Relaxed surfaces of Bi5Se8 (F-43m)

Miller indices refer to the conventional cell with roughly a = 12.2 Å. A slab's termination, or an adsorbate's site, needn't be the most stable one. Unless it was free, the lattice is the bulk crystal's, which may come from another functional.

A (100) slab with N added as an adsorbate (10 Bi, 1 N and 16 Se atoms), relaxed in RPBE with the first 13 atoms held:
27
Lattice="8.7363 0 0 0 8.7363 0 0 0 23.8506" pbc="T T F"
Se 2.287 0 5.99
Se 6.449 0 5.99
Se 2.335 4.368 6.154
Se 6.402 4.368 6.154
Bi 4.368 2.253 6.301
Bi 4.368 6.483 6.301
Bi 0 0 7.532
Se 4.368 2.295 9.034
Bi 2.268 4.368 8.983
Bi 6.468 4.368 8.983
Se 4.368 6.441 9.034
Se 0 2.286 9.193
Se 0 6.451 9.193
Se 6.576 4.373 12.139
Se 2.021 4.301 12.203
Bi 8.67 2.078 12.327
Bi 8.625 6.502 12.271
Se 1.968 8.702 12.487
Se 6.641 8.653 12.627
Bi 4.224 4.497 13.927
Bi 2.128 0.188 15.195
Se 8.645 2.366 15.193
Se 0.087 6.08 15.177
Bi 6.79 0.325 15.325
Se 4.254 2.093 15.532
Se 3.982 6.752 15.578
N 0.033 7.753 15.732

A (100) slab with N added as an adsorbate (10 Bi, 1 N and 16 Se atoms), relaxed in RPBE with the first 13 atoms held:
27
Lattice="8.7363 0 0 0 8.7363 0 0 0 23.8506" pbc="T T F"
Se 2.287 0 5.99
Se 6.449 0 5.99
Se 2.335 4.368 6.154
Se 6.402 4.368 6.154
Bi 4.368 2.253 6.301
Bi 4.368 6.483 6.301
Bi 0 0 7.532
Se 4.368 2.295 9.034
Bi 2.268 4.368 8.983
Bi 6.468 4.368 8.983
Se 4.368 6.441 9.034
Se 0 2.286 9.193
Se 0 6.451 9.193
Se 6.538 0 11.615
Se 6.393 4.368 12.126
Bi 8.356 2.087 12.188
Bi 8.356 6.65 12.188
Se 1.835 4.368 12.276
Se 1.792 0 12.613
Bi 3.971 4.368 13.921
Bi 4.869 0 14.075
Se 7.731 1.642 15.133
Se 7.731 7.094 15.133
Bi 1.508 0 15.315
N 6.787 0 15.332
Se 3.642 2.058 15.634
Se 3.642 6.678 15.634

A (100) slab (10 Bi and 16 Se atoms), relaxed in RPBE with the first 13 atoms held:
26
Lattice="8.7363 0 0 0 8.7363 0 0 0 23.8506" pbc="T T F"
Se 2.287 0 5.99
Se 6.449 0 5.99
Se 2.335 4.368 6.154
Se 6.402 4.368 6.154
Bi 4.368 2.253 6.301
Bi 4.368 6.483 6.301
Bi 0 0 7.532
Se 4.368 2.295 9.034
Bi 2.268 4.368 8.983
Bi 6.468 4.368 8.983
Se 4.368 6.441 9.034
Se 0 2.286 9.193
Se 0 6.451 9.193
Se 2.102 4.355 12.16
Se 6.673 4.365 12.152
Se 2.095 8.725 12.31
Se 6.683 8.729 12.325
Bi 0.022 2.09 12.368
Bi 0.019 6.627 12.368
Bi 4.389 4.361 13.818
Bi 2.146 8.722 15.044
Bi 6.653 0 15.056
Se 0.03 2.027 15.197
Se 0.031 6.694 15.197
Se 4.399 2.066 15.345
Se 4.391 6.652 15.352

A (100) slab with O added as an adsorbate (10 Bi, 1 O and 16 Se atoms), relaxed in RPBE with the first 13 atoms held:
27
Lattice="8.7363 0 0 0 8.7363 0 0 0 23.8506" pbc="T T F"
Se 2.287 0 5.99
Se 6.449 0 5.99
Se 2.335 4.368 6.154
Se 6.402 4.368 6.154
Bi 4.368 2.253 6.301
Bi 4.368 6.483 6.301
Bi 0 0 7.532
Se 4.368 2.295 9.034
Bi 2.268 4.368 8.983
Bi 6.468 4.368 8.983
Se 4.368 6.441 9.034
Se 0 2.286 9.193
Se 0 6.451 9.193
Se 2.105 4.392 12.175
Se 6.631 4.392 12.175
Bi 0 2.08 12.446
Bi 0 6.504 12.424
Se 2.051 8.734 12.634
Se 6.686 8.734 12.634
Bi 4.368 4.607 13.917
Se 0 2.37 15.239
Se 0 6.056 15.231
Bi 2.165 0.315 15.323
Bi 6.571 0.315 15.323
Se 4.368 2.207 15.589
Se 4.368 6.913 15.572
O 0 7.787 15.717

A (100) slab with O added as an adsorbate (10 Bi, 1 O and 16 Se atoms), relaxed in RPBE with the first 13 atoms held:
27
Lattice="8.7363 0 0 0 8.7363 0 0 0 23.8506" pbc="T T F"
Se 2.287 0 5.99
Se 6.449 0 5.99
Se 2.335 4.368 6.154
Se 6.402 4.368 6.154
Bi 4.368 2.253 6.301
Bi 4.368 6.483 6.301
Bi 0 0 7.532
Se 4.368 2.295 9.034
Bi 2.268 4.368 8.983
Bi 6.468 4.368 8.983
Se 4.368 6.441 9.034
Se 0 2.286 9.193
Se 0 6.451 9.193
Se 6.7 4.294 12.171
Se 2.061 4.36 12.152
Se 6.665 0.016 12.327
Bi 8.679 6.564 12.307
Bi 0.123 2.018 12.42
Se 2.105 8.586 12.496
Bi 4.406 4.455 13.807
Bi 6.575 0.12 15.054
Bi 2.401 0.045 15.22
Se 0.138 1.943 15.25
Se 8.34 6.414 15.233
Se 4.541 2.224 15.439
Se 4.571 6.725 15.47
O 1.153 6.99 15.864

A (100) slab with CO added as an adsorbate (10 Bi, 1 C, 1 O and 16 Se atoms), relaxed in RPBE with the first 13 atoms held:
28
Lattice="8.7363 0 0 0 8.7363 0 0 0 23.8506" pbc="T T F"
Se 2.287 0 5.99
Se 6.449 0 5.99
Se 2.335 4.368 6.154
Se 6.402 4.368 6.154
Bi 4.368 2.253 6.301
Bi 4.368 6.483 6.301
Bi 0 0 7.532
Se 4.368 2.295 9.034
Bi 2.268 4.368 8.983
Bi 6.468 4.368 8.983
Se 4.368 6.441 9.034
Se 0 2.286 9.193
Se 0 6.451 9.193
Bi 0 2.152 12.017
Se 2.154 4.282 12.191
Se 6.583 4.282 12.191
Bi 0 6.608 12.159
Se 2.033 8.695 12.242
Se 6.703 8.695 12.242
Bi 4.368 4.404 13.832
Bi 1.934 0.099 14.966
Bi 6.802 0.099 14.966
Se 0 2.035 15.242
Se 4.368 2.121 15.185
Se 0 6.756 15.193
Se 4.368 4.932 18.377
C 4.368 6.391 19.299
O 4.368 7.383 19.921

A (100) slab with CO added as an adsorbate (10 Bi, 1 C, 1 O and 16 Se atoms), relaxed in RPBE with the first 13 atoms held:
28
Lattice="8.7363 0 0 0 8.7363 0 0 0 23.8506" pbc="T T F"
Se 2.287 0 5.99
Se 6.449 0 5.99
Se 2.335 4.368 6.154
Se 6.402 4.368 6.154
Bi 4.368 2.253 6.301
Bi 4.368 6.483 6.301
Bi 0 0 7.532
Se 4.368 2.295 9.034
Bi 2.268 4.368 8.983
Bi 6.468 4.368 8.983
Se 4.368 6.441 9.034
Se 0 2.286 9.193
Se 0 6.451 9.193
Se 2.095 4.368 12.16
Se 6.662 4.368 12.157
Se 2.082 0 12.318
Se 6.674 0 12.321
Bi 0.01 2.101 12.372
Bi 0.01 6.636 12.372
Bi 4.379 4.368 13.822
Bi 2.127 0 15.052
Bi 6.637 0 15.055
Se 0.011 2.035 15.2
Se 0.011 6.701 15.2
Se 4.377 2.078 15.359
Se 4.377 6.658 15.359
C 5.761 4.368 19.15
O 4.719 4.368 19.613

A (100) slab (10 Bi and 16 Se atoms), relaxed in RPBE with the first 13 atoms held:
26
Lattice="8.7363 0 0 0 8.7363 0 0 0 23.8506" pbc="T T F"
Se 2.287 0 5.99
Se 6.449 0 5.99
Se 2.335 4.368 6.154
Se 6.402 4.368 6.154
Bi 4.368 2.253 6.301
Bi 4.368 6.483 6.301
Bi 0 0 7.532
Se 4.368 2.295 9.034
Bi 2.268 4.368 8.983
Bi 6.468 4.368 8.983
Se 4.368 6.441 9.034
Se 0 2.286 9.193
Se 0 6.451 9.193
Bi 0.068 2.103 12.114
Bi 0.116 6.553 12.14
Se 2.142 0.139 12.159
Se 2.196 4.253 12.218
Se 6.804 8.656 12.2
Se 6.612 4.568 12.332
Se 5.709 5.394 14.4
Bi 3.163 4.329 14.762
Bi 2.168 0.101 14.909
Bi 6.933 8.523 14.9
Se 0.127 6.603 15.149
Se 0.127 1.88 15.244
Se 4.237 1.977 15.439
